Relaxed surfaces of CaN6Zr3Mg2 (P-3m1)

Miller indices refer to the conventional cell with roughly a = 3.2 Å, c = 15.6 Å. A slab's termination, or an adsorbate's site, needn't be the most stable one. Unless it was free, the lattice is the bulk crystal's, which may come from another functional.

A (01-14) slab (5 Ca, 10 Mg, 30 N and 15 Zr atoms), relaxed in r2SCAN:
60
Lattice="3.2461 0 0 0 19.4403 0 0 0 24.5172" pbc="T T F"
Ca 0 19.415 7.445
N 1.623 1.917 7.519
Zr 0 3.376 7.661
N 1.623 4.969 7.724
N 1.623 8.239 7.732
Mg 0 6.653 7.768
Zr 0 9.68 7.82
N 1.623 11.263 7.828
Mg 0 12.938 7.834
N 1.623 14.526 7.765
Zr 0 15.962 7.832
N 1.623 17.561 7.766
N 0 3.477 9.775
Ca 1.623 1.614 9.899
Zr 1.623 5.057 9.875
N 0 9.803 9.932
N 0 16.141 9.923
Zr 1.623 17.743 9.938
N 0 6.56 10.02
Mg 1.623 8.197 10.006
Zr 1.623 11.379 9.98
Mg 1.623 14.53 10.03
N 0 19.22 10.021
N 0 12.877 10.064
N 1.623 5.099 12.152
Zr 0 6.634 12.225
N 1.623 11.428 12.232
Mg 0 16.152 12.239
N 1.623 17.773 12.212
Ca 0 3.252 12.259
N 1.623 8.172 12.305
Mg 0 9.792 12.279
Zr 0 12.972 12.259
N 1.623 14.516 12.285
Zr 0 19.311 12.292
N 1.623 1.406 12.365
N 0 6.725 14.496
Mg 1.623 11.415 14.487
N 0 13.068 14.453
Zr 1.623 14.566 14.537
Mg 1.623 17.748 14.511
N 0 19.385 14.497
Zr 1.623 1.448 14.642
Ca 1.623 4.89 14.618
Zr 1.623 8.202 14.58
N 0 9.804 14.594
N 0 16.142 14.586
N 0 3.028 14.742
Zr 0 9.983 16.686
Mg 0 13.007 16.683
N 1.623 14.682 16.689
Zr 0 16.265 16.698
Mg 0 19.292 16.75
N 1.623 1.536 16.793
N 1.623 8.383 16.751
N 1.623 11.419 16.752
N 1.623 17.706 16.785
Zr 0 3.129 16.856
N 1.623 4.588 16.998
Ca 0 6.53 17.072

A (01-13) slab (10 Ca, 20 Mg, 60 N and 30 Zr atoms), relaxed in r2SCAN:
120
Lattice="6.4923 0 0 -1.6231 17.9612 0 0 0 27.4303" pbc="T T F"
Ca -0.002 0.516 7.087
N 1.54 2.143 7.519
N 4.953 2.15 7.505
Zr 3.241 3.369 7.857
Zr 0.003 3.556 7.893
N 1.642 5.055 8.207
N 4.855 5.061 8.218
Mg 3.242 6.61 8.459
Mg 0.005 6.655 8.477
N 1.621 8.206 8.631
N 4.872 8.207 8.629
Zr 0.001 9.611 8.896
Zr 3.246 9.594 8.896
N 1.623 11.172 9.107
N 4.869 11.172 9.108
Mg 0.001 12.803 9.317
Mg 3.244 12.799 9.316
N 1.622 14.383 9.397
N 4.868 17.364 9.381
N 4.868 14.354 9.477
Ca 1.641 1.221 9.733
Ca 4.848 1.222 9.728
Zr -0.006 15.787 9.671
Zr 3.251 15.785 9.671
N 1.622 17.329 9.882
N -0.004 3.239 10.016
N 3.249 3.18 9.974
Zr 1.625 4.741 10.321
Zr 4.865 4.738 10.297
N 0.004 6.239 10.696
N 3.243 6.235 10.701
Mg 1.623 7.842 10.87
Mg 4.87 7.842 10.88
N 3.246 9.447 11.012
N 0 9.451 11.012
Zr 4.869 11.007 11.248
Zr 1.623 10.996 11.257
N 0.004 12.473 11.53
N 3.242 12.473 11.53
Mg 1.623 14.098 11.691
Mg 4.869 14.109 11.698
N -0.022 15.719 11.783
N 3.267 15.719 11.784
Zr 1.623 17.28 12.008
Zr 4.868 17.268 12.16
N 1.601 0.778 12.278
N 4.891 0.777 12.273
Ca 0.001 2.639 12.393
Ca 3.245 2.641 12.387
N 1.627 4.493 12.597
N 4.867 4.5 12.627
Zr -0.021 5.975 12.854
Zr 3.266 5.973 12.853
N 4.871 7.524 13.142
N 1.622 7.538 13.187
Mg -0.022 9.143 13.312
Mg 3.269 9.142 13.311
N 4.869 10.75 13.496
N 1.623 10.757 13.491
Zr 0 12.281 13.715
Zr 3.246 12.281 13.715
N 1.623 13.812 13.935
N 4.869 13.805 13.939
Mg 0.022 15.419 14.118
Mg 3.223 15.419 14.119
N 4.87 17.024 14.243
N 1.621 17.037 14.288
Zr 1.644 0.625 14.576
Zr 4.849 0.627 14.578
N -0.004 2.107 14.833
N 3.249 2.1 14.803
Ca 1.622 3.961 15.037
Ca 4.87 3.959 15.043
N 0.022 5.822 15.152
N 3.224 5.824 15.157
Zr 1.624 7.294 15.271
Zr 4.869 7.282 15.423
N 0.022 8.842 15.647
N 3.225 8.842 15.647
Mg 1.623 10.453 15.732
Mg 4.87 10.463 15.739
N -0.004 12.088 15.9
N 3.25 12.089 15.9
Zr 1.623 13.555 16.182
Zr 4.869 13.566 16.173
N 0 15.11 16.419
N 3.246 15.115 16.418
Mg 1.622 16.719 16.55
Mg 4.869 16.72 16.56
N 1.619 0.361 16.735
N 4.872 0.365 16.729
Zr -0.002 1.859 17.109
Zr 3.25 1.862 17.133
N 1.627 3.361 17.415
N 4.866 3.421 17.456
N 4.87 7.232 17.548
Ca -0.018 5.379 17.697
Ca 3.268 5.378 17.702
Zr 0.006 8.775 17.76
Zr 3.241 8.776 17.76
N 1.624 7.198 18.049
N 1.624 10.208 17.954
N 4.87 10.179 18.034
Mg -0.001 11.758 18.113
Mg 3.248 11.762 18.115
N 1.623 13.389 18.323
N 4.869 13.389 18.324
Zr -0.001 14.951 18.534
Zr 3.246 14.967 18.534
N 1.621 16.355 18.802
N 4.871 16.356 18.799
Mg -0.005 17.906 18.953
Mg 3.25 17.951 18.972
N -0.019 1.545 19.223
N 3.26 1.539 19.212
Zr 1.62 3.044 19.538
Zr 4.874 3.231 19.574
N 0.083 4.457 19.911
N 3.162 4.45 19.925
Ca 1.625 6.084 20.343
